Relaxed structures: GaAs/GaP on GaAs0.6P0.4(001)

Each layer is strained to the substrate's lattice, and an alloy is one quasirandom cell.

Bulk GaAs, strained in its (001) plane (GaAs), relaxed in r2SCAN+rVV10:
{"group": "I-4m2", "cell": {"a": 3.935, "c": 5.724}, "sites": [["As", "2b", 0, 0, 0.5], ["Ga", "2d", 0, 0.5, 0.75]]}

Bulk GaP, strained in its (001) plane (GaP), relaxed in r2SCAN+rVV10:
{"group": "I-4m2", "cell": {"a": 3.935, "c": 5.316}, "sites": [["Ga", "2d", 0, 0.5, 0.75], ["P", "2b", 0, 0, 0.5]]}

A superlattice of the two layers (6 As, 12 Ga and 6 P atoms), relaxed in r2SCAN:
24
Lattice="3.935 0 0 0 3.935 0 0 0 33.1195" pbc="T T T"
Ga 0 0 0.696
As 1.968 0 2.127
Ga 1.968 1.968 3.556
As 0 1.968 4.987
Ga 0 0 6.417
As 1.968 0 7.847
Ga 1.968 1.968 9.278
As 0 1.967 10.708
Ga 0 0 12.138
As 1.968 0 13.568
Ga 1.968 1.967 14.999
As 0 1.967 16.427
Ga 0 0 17.858
P 1.968 0 19.187
Ga 1.967 1.968 20.518
P 0 1.968 21.847
Ga 0 0 23.176
P 1.968 0 24.505
Ga 1.968 1.968 25.834
P 0 1.968 27.164
Ga 0 0 28.493
P 1.968 0 29.823
Ga 1.968 1.968 31.154
P 0 1.968 32.486
